Relaxed point defects in Sc3ZrN3 (I-43m)

Each is one defect in a periodic cell, named by the atoms that it adds and removes. Nearby atoms may have rearranged, and its site needn't be the most stable one. Unless it was free, the lattice is the bulk crystal's, which may come from another functional.

One interstitial Br atom (BrN36Sc36Zr12), relaxed in r2SCAN with the lattice free:
85
Lattice="-0.0056 -9.136 0.0163 0.0075 -0.0163 9.1178 -13.6386 4.5514 4.5396" pbc="T T T"
N -1.186 -5.696 1.139
Sc -1.169 -3.499 1.122
Zr -1.227 -7.886 1.2
Sc -8.151 -3.364 3.199
Zr -3.327 -3.29 3.311
N -1.183 -7.958 3.393
Zr -5.791 -5.757 3.417
Sc -10.191 -5.681 3.416
N -7.985 -5.702 3.393
Sc -1.076 -5.677 3.418
N -1.188 -3.391 3.411
N -7.995 -1.091 3.365
N -3.428 -1.111 3.383
Sc -5.722 -1 3.411
Sc -3.427 1.063 3.385
Sc -8.008 1.174 3.446
N -5.714 1.189 3.385
Sc -10.299 -1.127 3.493
Sc -1.157 -1.104 3.506
Sc -1.18 -7.96 5.595
Sc -7.97 -0.901 5.55
Sc -10.304 1.175 5.564
N -3.437 -7.963 5.7
Sc -8.01 -5.886 5.712
N -5.713 -5.704 5.685
N -1.195 -5.682 5.689
Sc -10.493 -3.428 5.653
Br -7.995 -3.381 5.684
Zr -5.419 -3.411 5.726
Sc -1.09 -3.399 5.69
N -10.29 -1.123 5.691
N -5.705 -1.133 5.678
N -1.176 -1.121 5.704
Sc -12.557 -1.003 5.674
Sc -3.439 -0.993 5.683
N -12.55 1.174 5.665
N -7.998 1.172 5.678
Sc -5.684 1.163 5.681
Zr -12.516 3.371 5.717
N -10.307 3.425 5.672
Zr -3.418 -5.765 5.757
Sc -10.279 -5.594 7.944
Zr -10.327 -1.196 7.889
Zr -1.23 -1.184 7.899
Sc -5.609 -1.132 7.936
Sc -12.636 1.16 7.947
N -12.543 3.433 7.93
N -7.991 -5.725 7.989
Sc -5.705 -5.689 7.97
N -3.427 -5.714 7.973
Sc -1.175 -5.587 7.963
N -10.298 -3.4 7.954
N -5.681 -3.411 7.982
N -1.177 -3.386 7.96
N -12.524 -1.125 7.955
N -3.408 -1.114 7.967
Zr -7.931 1.196 7.956
N -5.72 1.159 7.964
Sc -3.535 1.162 7.959
Sc -12.557 -3.41 8.075
Sc -3.423 -3.404 8.078
Sc -7.986 -3.532 8.16
Sc -3.452 -5.702 10.143
Sc -5.695 -3.418 10.139
Sc -12.542 3.429 10.118
Sc -10.323 -3.523 10.24
N -12.555 -3.416 10.245
N -7.986 -3.415 10.243
Sc -12.649 -1.135 10.236
N -5.726 -1.126 10.244
Sc -3.542 -1.119 10.236
N -12.525 1.154 10.229
Sc -5.606 1.17 10.229
N -10.278 3.405 10.232
N -3.413 -7.975 10.255
N -5.705 -5.7 10.298
Sc -7.98 -5.633 10.253
N -3.444 -3.408 10.272
Zr -7.931 -1.143 10.272
Zr -10.336 1.217 10.286
Zr -12.537 -3.367 12.453
N -10.309 -3.41 12.491
N -12.548 -1.143 12.502
Sc -12.543 1.04 12.498
N -10.277 1.16 12.476
